Relaxed structures: amorphous SiO2/HfO2 with an oxide layer of 75% Te and 25% Al

Each slab has the added oxide between SiO2 below and HfO2 above. Learned potentials melted, quenched and relaxed it. DFT then relaxed only its middle, for up to 12 steps.

A slab (Al2Hf24O111Si24Te6), relaxed in r2SCAN:
167
Lattice="10.5 0 0 0 10.5 0 0 0 30" pbc="T T F"
O 7.371 4.934 5.506
O 4.651 5.591 5.478
O 9.384 2.866 5.748
O 2.756 3.813 5.714
O 6.246 7.569 5.693
O 1.428 1.684 5.753
O 9.777 0.232 6.018
Si 6.162 5.963 5.995
O 4.251 1.66 6.18
Si 10.389 1.69 6.322
Si 8.045 3.649 6.334
Si 3.29 5.213 6.297
O 2.093 6.323 6.309
O 6.211 10.37 6.319
Si 2.782 2.344 6.402
O 6.855 2.518 6.358
O 8.3 8.687 6.466
Si 6.706 8.83 6.639
O 0.492 8.458 6.656
Si 5.757 1.38 6.793
Si 9.676 9.382 6.901
Si 1.117 7.121 7.348
O 6.214 5.723 7.601
O 8.59 4.231 7.774
O 3.717 4.89 7.827
O 10.267 6.33 7.833
O 10.495 1.789 7.953
O 2.528 2.356 8.021
O 6.161 8.542 8.136
O 5.701 1.542 8.406
O 9.468 9.701 8.472
O 0.676 4.146 8.638
Si 9.78 4.975 8.6
Si 5.046 5.304 8.632
O 2.06 7.514 8.619
Si 1.121 2.605 8.795
O 5.641 4.054 9.462
O 4.806 6.664 9.499
Si 5.53 8.135 9.556
Si 5.838 2.465 9.712
O 9.149 5.406 10.014
O 4.538 9.366 9.991
Si 9.791 9.471 10.008
Si 1.685 7.9 10.193
O 0.885 9.316 10.152
O 1.093 2.044 10.317
O 7.308 2.134 10.343
O 9.154 8.087 10.567
O 4.699 2.049 10.731
O 9.204 0.241 10.778
O 0.783 6.692 10.811
O 6.601 8.055 10.767
Si 9.67 6.616 10.987
O 2.794 8.194 11.331
Si 7.933 1.024 11.365
Si 3.872 9.399 11.492
Si 1.119 2.463 11.906
O 6.821 10.484 11.852
O 3.361 0.346 12.014
O 0.058 3.727 11.955
Si 3.923 1.9 12.121
O 2.647 2.922 12.154
Si 6.554 8.895 12.173
O 9.056 6.13 12.402
Te 8.752 3.816 12.536
O 8.519 1.888 12.604
O 4.968 8.898 12.589
O 0.776 1.448 13.109
O 7.57 8.368 13.246
O 4.852 2.368 13.345
Al 8.56 7.1 13.843
O 9.206 3.774 14.314
O 10.162 7.496 14.289
O 1.009 9.692 14.393
Si 0.996 0.804 14.623
O 5.443 7.277 14.838
Te 4.126 3.207 15.149
O 7.889 6.075 15.109
Te 3.657 7.83 15.078
O 2.445 1.209 15.278
Si 0.369 8.496 15.284
Te 7.204 1.865 15.362
O 5.586 4.35 15.426
O 10.222 1.076 15.591
O 5.312 1.61 15.666
Hf 9.132 4.725 16.128
O 1.63 7.895 16.113
O 4.062 9.318 16.135
O 0.417 5.405 16.234
O 7.628 0.372 16.345
Hf 6.118 6.207 16.393
O 9.771 8.923 16.428
O 3.689 6.473 16.48
O 7.716 3.119 16.677
Al 9.322 0.099 16.891
Hf 3.71 0.619 16.945
O 3.773 2.776 17.074
O 6.788 8.013 17.164
Hf 1.758 6.301 17.46
O 8 5.696 17.565
Te 0.661 2.757 17.982
O 9.664 3.915 18.089
Hf 8.694 7.631 18.07
O 2.276 0.46 18.218
O 9.908 1.189 18.173
O 2.15 4.473 18.214
O 5.507 5.433 18.296
O 5.239 0.353 18.363
O 8.569 9.695 18.484
O 0.028 6.999 18.561
Hf 6.361 9.199 18.795
Hf 4.017 4.011 18.913
O 5.847 2.957 19.046
Hf 7.623 3.907 18.963
O 2.437 6.995 19.278
O 5 8.104 19.557
O 7.55 7.583 19.656
O 0.904 2.488 19.8
Hf 9.067 0.621 20.02
O 3.622 2.386 20.035
O 8.221 2.362 19.955
Hf 2.15 0.875 20.183
Hf 5.397 1.335 20.203
Hf 5.742 6.406 20.184
Te 0.956 7.001 20.435
O 7.268 5.017 20.541
O 7.088 10.416 20.471
O 4.157 5.117 20.574
O 0.493 5.231 20.623
O 0.389 10.367 20.617
O 3.91 10.465 20.683
O 2.125 1.094 22.284
O 5.619 1.092 22.277
O 9.128 1.095 22.276
O 2.125 6.342 22.28
O 5.623 6.343 22.28
O 9.126 6.346 22.277
O 2.123 3.82 22.474
O 5.62 3.822 22.469
O 9.122 3.824 22.47
O 2.126 9.069 22.471
O 5.621 9.071 22.476
O 9.125 9.075 22.472
Hf 0.372 4.94 22.763
Hf 3.872 4.941 22.765
Hf 7.372 4.94 22.763
Hf 0.376 10.191 22.764
Hf 3.873 10.19 22.769
Hf 7.373 10.189 22.763
Hf 2.123 2.356 23.865
Hf 5.621 2.355 23.859
Hf 9.123 2.354 23.858
Hf 2.123 7.605 23.863
Hf 5.623 7.604 23.864
Hf 9.124 7.607 23.86
O 0.373 1.066 24.235
O 3.874 1.067 24.238
O 7.374 1.065 24.229
O 0.373 6.317 24.232
O 3.873 6.315 24.235
O 7.374 6.316 24.232
O 0.37 3.507 24.289
O 3.873 3.508 24.291
O 7.37 3.505 24.285
O 0.374 8.758 24.289
O 3.872 8.757 24.295
O 7.373 8.756 24.288

A slab (Al2Hf24O111Si24Te6), relaxed in r2SCAN:
167
Lattice="10.5 0 0 0 10.5 0 0 0 30" pbc="T T F"
O 0.847 8.879 5.307
O 0.932 1.259 5.523
O 0.265 6.257 5.634
O 2.784 7.264 5.649
Si 1.23 7.497 6.077
O 1.045 3.868 6.228
Si 0.783 10.255 6.158
O 8.918 4.305 6.296
O 5.348 8.243 6.259
O 4.71 5.647 6.387
Si 10.377 4.962 6.541
Si 4.135 7.156 6.506
Si 1.398 2.364 6.652
O 9.794 10.191 6.755
O 8.168 1.87 6.878
O 4.761 0.127 7.044
O 2.973 2.084 6.953
O 6.418 3.913 7.074
O 2.071 10.156 7.176
Si 7.937 3.423 7.251
Si 5.804 9.42 7.328
O 7.31 9.97 7.259
Si 8.584 0.428 7.502
Si 3.33 0.616 7.583
Si 5.347 4.935 7.703
O 1.03 7.616 7.707
O 0.608 2.029 8.033
O 10.328 5.417 8.103
O 3.703 7.353 8.065
O 4.253 4.157 8.612
O 5.888 6.121 8.725
O 8.192 3.64 8.825
O 5.713 8.797 8.831
Si 0.256 6.779 8.872
O 9.165 0.664 9.023
Si 4.938 7.411 9.122
O 3.46 0.611 9.19
Si 0.14 1.304 9.414
O 9.293 7.27 9.485
O 1.041 0.035 9.922
O 1.295 6.657 10.084
O 6.051 3.182 10.164
Si 4.497 3.691 10.173
Si 7.668 3.881 10.354
Si 2.595 10.377 10.375
O 3.059 2.954 10.533
O 3.083 8.851 10.547
O 0.437 2.427 10.582
O 9.097 4.956 10.642
Si 8.456 6.423 10.634
O 4.889 7.191 10.699
O 6.918 5.455 10.9
Si 1.666 3.175 11.37
O 4.498 4.722 11.457
O 8.056 2.912 11.652
Si 1.288 6.307 11.655
O 8.038 7.501 11.723
O 1.351 4.703 11.757
O 2.822 0.416 11.916
Te 4.073 8.059 12.144
Si 5.787 5.402 12.162
O 2.687 6.834 12.35
O 0.104 6.992 12.467
O 1.831 2.55 12.883
O 5.328 6.689 13.031
Al 9.15 7.793 12.99
Si 7.895 3.47 13.142
O 6.518 4.357 13.215
Si 2.193 1.03 13.288
O 9.128 9.433 13.516
O 9.197 4.398 13.564
O 0.839 0.274 13.724
O 7.918 2.244 14.23
O 8.594 6.955 14.459
Si 10.209 9.987 14.532
O 3.198 0.944 14.56
O 1.832 6.457 14.859
Te 2.738 4.785 15.166
Te 9.301 5.378 15.184
O 0.351 8.681 15.313
O 2.952 8.842 15.531
O 9.436 0.393 15.683
O 4.323 5.571 15.698
Si 1.671 7.841 15.747
O 7.624 4.879 15.768
Te 8.439 1.994 16.065
O 9.844 3.215 16.278
Al 5.97 5.267 16.312
Te 3.214 0.069 16.39
Te 7.46 8.54 16.445
O 1.897 4.219 16.738
O 1.48 0.602 16.812
O 6.247 7.075 16.806
O 6.551 10.128 16.87
O 5.802 3.683 16.999
O 1.547 7.272 17.22
O 7.998 8.289 18.244
Hf 0.682 3.56 18.329
O 2.853 9.682 18.341
O 10.026 5.319 18.515
O 10.083 1.747 18.551
O 4.833 1.738 18.704
O 7.371 1.926 18.654
O 7.332 5.273 18.716
O 4.843 5.518 18.716
Hf 1.064 0.212 18.944
Hf 6.182 0.227 18.861
Hf 6.082 3.568 18.902
O 5.319 8.837 18.868
O 0.098 8.857 18.903
Hf 0.888 6.83 18.994
O 2.024 2.215 19.123
Hf 6.262 7.016 19.077
O 1.901 4.954 19.364
O 2.503 7.315 20.095
Hf 3.686 8.966 20.121
O 7.716 10.403 20.113
Hf 8.812 1.86 20.164
Hf 8.746 5.233 20.194
Hf 3.593 5.511 20.225
Hf 9.009 8.81 20.188
Hf 3.572 1.733 20.256
O 7.578 3.556 20.521
O 10.149 3.56 20.501
O 7.704 7.145 20.465
O 2.372 0.056 20.559
O 4.59 3.613 20.57
O 4.968 0.144 20.664
O 10.167 0.168 20.666
O 10.187 6.996 20.675
O 4.939 7.114 20.715
O 3.766 1.86 22.323
O 9.013 1.858 22.319
O 3.761 5.351 22.325
O 9.011 5.351 22.326
O 9.013 8.848 22.324
O 3.764 8.851 22.326
O 1.039 1.854 22.519
O 6.29 1.853 22.515
O 1.036 5.353 22.528
O 6.288 5.352 22.522
O 1.039 8.851 22.522
O 6.289 8.852 22.519
Hf 5.177 0.103 22.808
Hf 10.427 0.103 22.806
Hf 5.173 3.602 22.807
Hf 10.424 3.602 22.812
Hf 5.174 7.1 22.809
Hf 10.424 7.102 22.815
Hf 2.511 1.853 23.907
Hf 7.761 1.853 23.903
Hf 2.51 5.351 23.911
Hf 7.759 5.351 23.91
Hf 2.51 8.851 23.91
Hf 7.759 8.851 23.907
O 1.364 0.103 24.333
O 3.804 0.105 24.278
O 6.614 0.104 24.332
O 9.053 0.105 24.273
O 1.361 3.601 24.338
O 3.802 3.602 24.281
O 6.611 3.601 24.332
O 9.053 3.601 24.283
O 1.361 7.104 24.342
O 3.801 7.101 24.28
O 6.611 7.103 24.335
O 9.051 7.102 24.285
